Relaxed structures: P63/mmc Be(0001) on Cmc21 Si2N2O(010)

19 cells of Be(0001) on 2 of Si2N2O(010), with [8-1-70] along [001]; the film is strained by +4.0% and −1.6% in the plane and +0.0% along its normal. The learned potential PET-MAD placed the film on the substrate, for up to three pairs of terminations. DFT then relaxed up to 6 Å on each side of the interface, with the rest of the substrate held and the rest of the film rigid, and the same atoms of each slab alone.

The interface (Be114N56O28Si56), relaxed in r2SCAN+rVV10:
254
Lattice="-9.6977 0 0 -4.8488 -8.8743 0 0 0 43.2" pbc="T T F"
N -11.4 -6.299 7.379
N -6.551 -6.299 7.379
O -9.278 -4.438 7.364
O -4.429 -4.438 7.364
N -6.549 -2.571 7.375
N -1.7 -2.571 7.375
Si -9.896 -5.891 7.736
Si -5.048 -5.891 7.736
Si -9.896 -2.983 7.735
Si -5.047 -2.983 7.735
O -7.172 0.001 8.272
O -2.323 0.001 8.272
Si -12.106 -7.269 8.543
Si -7.257 -7.269 8.543
Si -7.256 -1.605 8.541
Si -2.407 -1.605 8.541
N -8.926 -6.816 8.759
N -4.077 -6.816 8.759
N -8.926 -2.057 8.758
N -4.077 -2.057 8.758
N -11.377 -6.979 10.127
N -6.528 -6.979 10.127
N -6.528 -1.897 10.127
N -1.679 -1.897 10.127
Si -9.7 -7.303 10.255
Si -4.851 -7.303 10.255
Si -9.699 -1.571 10.252
Si -4.85 -1.571 10.252
O -9.392 0 10.496
O -4.543 0 10.496
O -11.881 -4.438 10.997
O -7.032 -4.438 10.997
Si -12.12 -6.017 11.34
Si -7.271 -6.017 11.34
Si -7.271 -2.859 11.341
Si -2.422 -2.859 11.341
N -8.947 -6.378 11.497
N -4.098 -6.378 11.497
N -8.947 -2.494 11.497
N -4.098 -2.494 11.497
N -11.373 -6.367 12.858
N -6.524 -6.367 12.858
N -6.524 -2.507 12.858
N -1.675 -2.507 12.858
Si -9.699 -6.005 13.005
Si -4.85 -6.005 13.005
Si -9.699 -2.869 13.005
Si -4.85 -2.869 13.005
O -9.443 -4.437 13.346
O -4.594 -4.437 13.346
O -7.019 0 13.749
O -2.17 0 13.749
Si -12.123 -7.306 14.09
Si -7.274 -7.306 14.09
Si -7.274 -1.568 14.09
Si -2.425 -1.568 14.09
N -8.948 -6.944 14.237
N -4.1 -6.944 14.237
N -8.948 -1.93 14.237
N -4.1 -1.93 14.237
N -11.373 -6.944 15.602
N -6.524 -6.944 15.602
N -6.524 -1.93 15.602
N -1.675 -1.93 15.602
Si -9.699 -7.306 15.75
Si -4.85 -7.306 15.75
Si -9.699 -1.568 15.75
Si -4.85 -1.568 15.75
O -9.443 0 16.09
O -4.594 0 16.09
O -11.867 -4.437 16.494
O -7.019 -4.437 16.494
Si -12.123 -6.005 16.835
Si -7.274 -6.005 16.835
Si -7.274 -2.869 16.835
Si -2.425 -2.869 16.835
N -8.948 -6.367 16.982
N -4.1 -6.367 16.982
N -8.949 -2.507 16.982
N -4.1 -2.507 16.982
N -11.373 -6.367 18.347
N -6.524 -6.367 18.347
N -6.524 -2.507 18.347
N -1.675 -2.507 18.347
Si -9.699 -6.005 18.495
Si -4.85 -6.005 18.495
Si -9.699 -2.869 18.495
Si -4.85 -2.869 18.495
O -9.443 -4.437 18.835
O -4.594 -4.437 18.835
O -7.019 0 19.239
O -2.17 0 19.239
Si -12.123 -7.306 19.579
Si -7.274 -7.306 19.579
Si -7.274 -1.568 19.579
Si -2.425 -1.568 19.579
N -8.948 -6.944 19.727
N -4.1 -6.944 19.727
N -8.948 -1.93 19.727
N -4.1 -1.93 19.727
N -11.378 -6.918 21.082
N -6.527 -6.927 21.087
N -6.513 -1.932 21.086
N -1.663 -1.938 21.088
Si -9.708 -7.303 21.229
Si -4.86 -7.304 21.235
Si -9.692 -1.555 21.239
Si -4.846 -1.554 21.241
O -14.309 -8.865 21.562
O -9.467 -8.864 21.561
O -11.898 -4.421 22.038
O -7.059 -4.419 21.982
Si -12.146 -6.005 22.322
Si -7.284 -5.992 22.317
Si -7.258 -2.846 22.332
Si -2.413 -2.839 22.343
N -8.945 -6.402 22.47
N -4.109 -6.403 22.492
N -8.92 -2.427 22.509
N -4.065 -2.418 22.516
N -11.388 -6.423 23.813
N -6.53 -6.33 23.838
N -6.463 -2.479 23.826
Si -9.745 -6.005 23.94
N -1.655 -2.429 23.856
Si -4.861 -5.994 23.995
Si -9.697 -2.85 23.99
Si -4.813 -2.837 24.012
O -9.513 -4.436 24.146
O -7.45 -8.807 24.229
O -4.513 -4.417 24.198
O -7.447 -0.036 24.283
Si -12.185 -7.417 24.985
Si -7.362 -7.338 24.987
Si -7.277 -1.519 25.011
Si -2.434 -1.375 24.983
N -8.996 -6.767 25.285
N -4.094 -6.779 25.356
N -8.834 -2.249 25.357
N -4.11 -1.988 25.408
Be -10.001 -7.441 26.517
Be -8.598 -3.517 26.64
Be -4.96 -0.964 26.589
Be -4.4 -7.9 26.672
Be -8.376 -5.907 26.69
Be -4.478 -5.624 26.715
Be -4.73 -3.293 26.793
Be -9.024 -1.283 26.76
Be -6.558 -4.558 26.903
Be -1.339 -0.512 26.925
Be -11.864 -8.823 26.995
Be -6.445 -6.973 26.98
Be -10.422 -4.907 27.026
Be -2.664 -4.208 27.029
Be -10.763 -2.777 27.004
Be -3.003 -1.915 27.023
Be -8.039 -8.416 27.13
Be -11.882 -6.429 27.127
Be -6.696 -2.259 27.086
Be -9.506 -8.538 28.591
Be -9.776 -6.232 28.587
Be -5.869 -5.73 28.648
Be -7.941 -4.768 28.606
Be -4.056 -4.353 28.644
Be -5.66 -8.065 28.653
Be -7.718 -7.104 28.715
Be -3.787 -6.69 28.657
Be -9.929 -3.776 28.737
Be -6.098 -3.425 28.747
Be -8.134 -2.419 28.66
Be -4.402 -1.993 28.68
Be -10.216 -1.54 28.69
Be -8.395 -0.11 28.651
Be -11.498 -7.639 28.829
Be -11.715 -5.214 28.818
Be -2.303 -2.954 28.773
Be -6.387 -1.022 28.788
Be -2.573 -0.643 28.776
Be -11.961 -8.832 30.54
Be -8.114 -8.359 30.497
Be -13.988 -7.894 30.455
Be -10.14 -7.42 30.471
Be -6.34 -6.957 30.478
Be -12.196 -6.487 30.52
Be -8.371 -6.008 30.461
Be -4.545 -5.563 30.454
Be -10.394 -5.078 30.511
Be -6.593 -4.638 30.514
Be -2.753 -4.165 30.528
Be -8.602 -3.683 30.457
Be -4.792 -3.243 30.482
Be -10.665 -2.753 30.508
Be -6.827 -2.297 30.506
Be -3.019 -1.832 30.511
Be -8.871 -1.351 30.465
Be -5.042 -0.868 30.469
Be -1.233 -0.42 30.502
Be -9.439 -8.53 32.285
Be -5.611 -8.063 32.285
Be -11.48 -7.596 32.285
Be -7.652 -7.129 32.285
Be -3.824 -6.662 32.285
Be -9.694 -6.195 32.285
Be -5.866 -5.728 32.285
Be -11.736 -5.261 32.285
Be -7.907 -4.794 32.285
Be -4.08 -4.327 32.285
Be -9.949 -3.86 32.285
Be -6.121 -3.393 32.285
Be -2.293 -2.925 32.285
Be -8.163 -2.458 32.285
Be -4.335 -1.991 32.285
Be -10.204 -1.524 32.285
Be -6.376 -1.057 32.285
Be -2.548 -0.59 32.285
Be -8.418 -0.123 32.285
Be -11.945 -8.829 34.068
Be -8.117 -8.362 34.068
Be -13.987 -7.895 34.068
Be -10.159 -7.428 34.068
Be -6.331 -6.961 34.068
Be -12.2 -6.494 34.068
Be -8.372 -6.026 34.068
Be -4.544 -5.559 34.068
Be -10.414 -5.092 34.068
Be -6.586 -4.625 34.068
Be -2.758 -4.158 34.068
Be -8.627 -3.691 34.068
Be -4.799 -3.224 34.068
Be -10.669 -2.757 34.068
Be -6.841 -2.29 34.068
Be -3.013 -1.823 34.068
Be -8.883 -1.356 34.068
Be -5.055 -0.889 34.068
Be -1.226 -0.422 34.068
Be -9.438 -8.53 35.891
Be -5.61 -8.063 35.891
Be -11.48 -7.596 35.891
Be -7.652 -7.129 35.891
Be -3.824 -6.662 35.891
Be -9.693 -6.195 35.891
Be -5.865 -5.728 35.891
Be -11.735 -5.261 35.891
Be -7.907 -4.794 35.891
Be -4.079 -4.327 35.891
Be -9.948 -3.86 35.891
Be -6.12 -3.393 35.891
Be -2.292 -2.925 35.891
Be -8.162 -2.458 35.891
Be -4.334 -1.991 35.891
Be -10.204 -1.524 35.891
Be -6.376 -1.057 35.891
Be -2.547 -0.59 35.891
Be -8.417 -0.123 35.891

The strained slab of P63/mmc Be(0001) alone (Be114), relaxed in r2SCAN+rVV10:
114
Lattice="-9.6977 0 0 -4.8488 -8.8743 0 0 0 22.4" pbc="T T F"
Be -11.939 -8.806 6.676
Be -8.111 -8.338 6.676
Be -13.98 -7.871 6.676
Be -10.152 -7.404 6.677
Be -6.324 -6.937 6.676
Be -12.194 -6.47 6.676
Be -8.366 -6.003 6.676
Be -4.538 -5.536 6.676
Be -10.408 -5.069 6.676
Be -6.58 -4.602 6.676
Be -2.752 -4.135 6.676
Be -8.621 -3.668 6.676
Be -4.793 -3.201 6.676
Be -10.663 -2.734 6.676
Be -6.835 -2.267 6.676
Be -3.007 -1.799 6.676
Be -8.876 -1.332 6.676
Be -5.048 -0.865 6.676
Be -1.22 -0.398 6.676
Be -9.435 -8.51 8.505
Be -5.607 -8.043 8.505
Be -11.476 -7.576 8.505
Be -7.648 -7.109 8.505
Be -3.82 -6.641 8.505
Be -9.69 -6.175 8.505
Be -5.862 -5.707 8.505
Be -11.731 -5.24 8.505
Be -7.904 -4.773 8.505
Be -4.075 -4.306 8.505
Be -9.945 -3.839 8.505
Be -6.117 -3.372 8.505
Be -2.289 -2.905 8.505
Be -8.159 -2.438 8.505
Be -4.331 -1.971 8.505
Be -10.2 -1.504 8.505
Be -6.372 -1.037 8.505
Be -2.544 -0.57 8.505
Be -8.414 -0.102 8.505
Be -11.925 -8.81 10.299
Be -8.097 -8.343 10.299
Be -13.967 -7.876 10.299
Be -10.139 -7.409 10.299
Be -6.311 -6.941 10.299
Be -12.18 -6.474 10.299
Be -8.352 -6.007 10.299
Be -4.524 -5.54 10.299
Be -10.394 -5.073 10.299
Be -6.566 -4.606 10.299
Be -2.738 -4.139 10.299
Be -8.608 -3.672 10.299
Be -4.779 -3.205 10.299
Be -10.649 -2.738 10.299
Be -6.821 -2.271 10.3
Be -2.993 -1.804 10.299
Be -8.863 -1.337 10.299
Be -5.035 -0.87 10.299
Be -1.207 -0.403 10.299
Be -9.428 -8.51 12.089
Be -5.6 -8.043 12.089
Be -11.47 -7.576 12.089
Be -7.642 -7.109 12.089
Be -3.814 -6.642 12.089
Be -9.684 -6.175 12.089
Be -5.856 -5.708 12.089
Be -11.725 -5.241 12.089
Be -7.897 -4.774 12.089
Be -4.069 -4.306 12.089
Be -9.939 -3.839 12.089
Be -6.111 -3.372 12.089
Be -2.283 -2.905 12.089
Be -8.152 -2.438 12.089
Be -4.324 -1.971 12.089
Be -10.194 -1.504 12.089
Be -6.366 -1.037 12.089
Be -2.538 -0.57 12.089
Be -8.408 -0.103 12.089
Be -11.935 -8.809 13.872
Be -8.107 -8.342 13.872
Be -13.976 -7.875 13.872
Be -10.148 -7.407 13.872
Be -6.32 -6.94 13.872
Be -12.19 -6.473 13.872
Be -8.362 -6.006 13.872
Be -4.534 -5.539 13.872
Be -10.403 -5.072 13.872
Be -6.575 -4.605 13.872
Be -2.747 -4.138 13.872
Be -8.617 -3.671 13.872
Be -4.789 -3.204 13.872
Be -10.659 -2.737 13.872
Be -6.831 -2.27 13.872
Be -3.002 -1.803 13.872
Be -8.872 -1.335 13.872
Be -5.044 -0.869 13.872
Be -1.216 -0.401 13.872
Be -9.428 -8.51 15.696
Be -5.599 -8.043 15.696
Be -11.469 -7.576 15.696
Be -7.641 -7.109 15.696
Be -3.813 -6.642 15.696
Be -9.683 -6.175 15.696
Be -5.855 -5.708 15.696
Be -11.724 -5.241 15.696
Be -7.896 -4.774 15.696
Be -4.068 -4.306 15.696
Be -9.938 -3.839 15.696
Be -6.11 -3.372 15.696
Be -2.282 -2.905 15.696
Be -8.152 -2.438 15.696
Be -4.324 -1.971 15.696
Be -10.193 -1.504 15.696
Be -6.365 -1.037 15.696
Be -2.537 -0.57 15.696
Be -8.407 -0.103 15.696

The interface (Be114N56O28Si56), relaxed in r2SCAN+rVV10:
254
Lattice="-9.6977 0 0 -4.8488 -8.8743 0 0 0 43.2" pbc="T T F"
O -11.606 -8.872 7.037
O -6.757 -8.872 7.037
N -8.96 -7.148 7.58
N -4.111 -7.148 7.58
N -8.959 -1.725 7.58
N -4.11 -1.725 7.58
Si -12.264 -7.533 7.71
Si -7.415 -7.533 7.71
Si -7.413 -1.339 7.707
Si -2.564 -1.339 7.707
N -11.347 -6.918 8.954
N -6.498 -6.918 8.954
N -6.497 -1.954 8.952
N -1.649 -1.954 8.952
Si -9.667 -7.328 9.088
Si -4.818 -7.328 9.088
Si -9.666 -1.543 9.088
Si -4.817 -1.543 9.088
O -14.429 -8.873 9.648
O -9.58 -8.873 9.648
O -11.83 -4.436 9.841
O -6.981 -4.436 9.841
Si -12.13 -5.982 10.194
Si -7.281 -5.982 10.194
Si -7.281 -2.89 10.194
Si -2.433 -2.89 10.194
N -8.947 -6.341 10.321
N -4.098 -6.341 10.321
N -8.948 -2.53 10.322
N -4.099 -2.53 10.322
N -11.372 -6.362 11.692
N -6.524 -6.362 11.692
N -6.523 -2.512 11.691
N -1.674 -2.512 11.691
Si -9.698 -6.002 11.835
Si -4.849 -6.002 11.835
Si -9.698 -2.872 11.836
Si -4.849 -2.872 11.836
O -9.451 -4.437 12.193
O -4.603 -4.437 12.193
O -7.019 0 12.577
O -2.17 0 12.577
Si -12.123 -7.306 12.917
Si -7.274 -7.306 12.917
Si -7.274 -1.568 12.917
Si -2.425 -1.568 12.917
N -8.948 -6.944 13.065
N -4.1 -6.944 13.065
N -8.948 -1.93 13.065
N -4.1 -1.93 13.065
N -11.373 -6.944 14.43
N -6.524 -6.944 14.43
N -6.524 -1.93 14.43
N -1.675 -1.93 14.43
Si -9.699 -7.306 14.577
Si -4.85 -7.306 14.577
Si -9.699 -1.568 14.577
Si -4.85 -1.568 14.577
O -9.443 0 14.918
O -4.594 0 14.918
O -11.867 -4.437 15.321
O -7.019 -4.437 15.321
Si -12.123 -6.005 15.662
Si -7.274 -6.005 15.662
Si -7.274 -2.869 15.662
Si -2.425 -2.869 15.662
N -8.948 -6.367 15.809
N -4.1 -6.367 15.809
N -8.949 -2.507 15.809
N -4.1 -2.507 15.809
N -11.373 -6.367 17.174
N -6.524 -6.367 17.174
N -6.524 -2.507 17.174
N -1.675 -2.507 17.174
Si -9.699 -6.005 17.322
Si -4.85 -6.005 17.322
Si -9.699 -2.869 17.322
Si -4.85 -2.869 17.322
O -9.443 -4.437 17.662
O -4.594 -4.437 17.662
O -7.019 0 18.066
O -2.17 0 18.066
Si -12.123 -7.306 18.407
Si -7.274 -7.306 18.407
Si -7.274 -1.568 18.407
Si -2.425 -1.568 18.407
N -8.948 -6.944 18.554
N -4.1 -6.944 18.554
N -8.948 -1.93 18.554
N -4.1 -1.93 18.554
N -11.373 -6.944 19.919
N -6.524 -6.944 19.919
N -6.524 -1.93 19.919
N -1.675 -1.93 19.919
Si -9.699 -7.306 20.067
Si -4.85 -7.306 20.067
Si -9.699 -1.568 20.067
Si -4.85 -1.568 20.067
O -9.441 0.001 20.417
O -4.597 0 20.408
O -11.848 -4.421 20.846
O -7.013 -4.442 20.811
Si -12.117 -5.997 21.145
Si -7.263 -6.009 21.164
Si -7.276 -2.876 21.158
Si -2.432 -2.852 21.171
N -8.931 -6.383 21.292
N -4.101 -6.331 21.267
N -8.957 -2.521 21.288
N -4.105 -2.495 21.302
N -11.354 -6.411 22.639
N -6.513 -6.338 22.699
N -6.536 -2.545 22.694
N -1.702 -2.48 22.703
Si -9.699 -6.025 22.782
Si -4.837 -5.961 22.777
Si -9.735 -2.905 22.776
Si -4.859 -2.856 22.805
O -9.493 -4.463 23.102
O -4.56 -4.408 23.139
O -7.204 -0.058 23.343
O -7.059 -8.84 23.611
Si -12.127 -7.379 23.83
Si -7.327 -1.579 23.892
Si -7.241 -7.26 23.972
N -8.916 -6.884 24.05
N -4.065 -6.879 23.974
N -8.967 -2.058 24.025
Si -2.442 -1.536 23.962
N -4.13 -1.913 24.052
N -11.379 -7.231 25.349
Si -9.702 -7.163 25.532
Si -4.759 -7.222 25.483
N -6.472 -6.966 25.513
N -1.745 -1.894 25.526
Si -9.696 -1.723 25.519
N -6.605 -1.747 25.469
Si -4.899 -1.635 25.559
O -9.349 -0.031 25.592
O -9.287 -8.852 25.974
Be -6.522 -5.552 26.714
Be -2.777 -2.851 26.69
Be -6.712 -3.255 26.795
Be -12.079 -7.255 26.885
Be -6.997 -1.088 27.039
Be -6.545 -7.739 27.11
Be -4.734 -4.274 27.17
Be -9.091 0.001 27.218
Be -12.332 -4.982 27.311
Be -8.566 -4.55 27.274
Be -1.385 -1.346 27.26
Be -3.384 -0.358 27.313
Be -4.345 -6.391 27.358
Be -10.352 -5.837 27.385
Be -10.588 -3.761 27.36
Be -8.923 -2.38 27.387
Be -10.162 -8.416 27.451
Be -8.556 -6.761 27.469
Be -4.696 -2.243 27.54
Be -12.478 -8.643 28.794
Be -7.516 -2.177 28.934
Be -1.903 -0.166 28.923
Be -4.952 -7.691 28.984
Be -10.764 -7.148 29.03
Be -7.048 -6.706 28.975
Be -12.833 -6.255 29.005
Be -5.241 -5.411 29.012
Be -3.493 -3.865 28.971
Be -1.643 -2.597 28.991
Be -9.557 -1.162 29.041
Be -5.663 -0.875 28.98
Be -8.793 -8.163 29.095
Be -9.088 -5.706 29.129
Be -7.286 -4.46 29.054
Be -9.313 -3.508 29.104
Be -5.53 -3.166 29.065
Be -3.594 -1.597 29.108
Be -11.133 -4.839 29.152
Be -12.165 -7.408 30.75
Be -7.055 -0.884 30.741
Be -13.931 -8.794 30.781
Be -10.131 -8.364 30.8
Be -6.288 -7.854 30.763
Be -8.36 -6.931 30.822
Be -4.502 -6.478 30.815
Be -10.398 -5.979 30.843
Be -6.552 -5.547 30.796
Be -12.438 -5.052 30.837
Be -4.755 -4.159 30.83
Be -10.623 -3.643 30.849
Be -6.811 -3.205 30.796
Be -2.961 -2.754 30.797
Be -8.841 -2.242 30.82
Be -5 -1.831 30.825
Be -1.19 -1.311 30.779
Be -3.23 -0.376 30.82
Be -8.586 -4.578 30.858
Be -12.624 -8.633 32.599
Be -8.796 -8.166 32.599
Be -4.968 -7.699 32.599
Be -10.837 -7.231 32.599
Be -7.009 -6.765 32.599
Be -12.879 -6.297 32.599
Be -9.051 -5.83 32.599
Be -5.223 -5.363 32.599
Be -11.092 -4.896 32.599
Be -7.264 -4.429 32.599
Be -3.436 -3.962 32.599
Be -9.306 -3.495 32.599
Be -5.478 -3.028 32.599
Be -1.65 -2.561 32.599
Be -7.52 -2.094 32.599
Be -3.692 -1.627 32.599
Be -9.561 -1.16 32.599
Be -5.733 -0.693 32.599
Be -1.905 -0.226 32.599
Be -13.945 -8.801 34.382
Be -10.117 -8.334 34.382
Be -6.289 -7.867 34.382
Be -12.159 -7.4 34.382
Be -8.331 -6.933 34.382
Be -4.503 -6.466 34.382
Be -10.373 -5.999 34.382
Be -6.545 -5.532 34.382
Be -12.414 -5.065 34.382
Be -8.586 -4.598 34.382
Be -4.758 -4.131 34.382
Be -10.628 -3.663 34.382
Be -6.8 -3.196 34.382
Be -2.972 -2.729 34.382
Be -8.841 -2.262 34.382
Be -5.013 -1.795 34.382
Be -1.185 -1.328 34.382
Be -7.055 -0.861 34.382
Be -3.227 -0.394 34.382
Be -12.624 -8.633 36.206
Be -8.796 -8.166 36.206
Be -4.968 -7.699 36.206
Be -10.838 -7.232 36.206
Be -7.01 -6.765 36.206
Be -12.88 -6.297 36.206
Be -9.052 -5.83 36.206
Be -5.224 -5.363 36.206
Be -11.093 -4.896 36.206
Be -7.265 -4.429 36.206
Be -3.437 -3.962 36.206
Be -9.307 -3.495 36.206
Be -5.479 -3.028 36.206
Be -1.651 -2.561 36.206
Be -7.52 -2.094 36.206
Be -3.692 -1.627 36.206
Be -9.562 -1.16 36.206
Be -5.734 -0.693 36.206
Be -1.906 -0.226 36.206
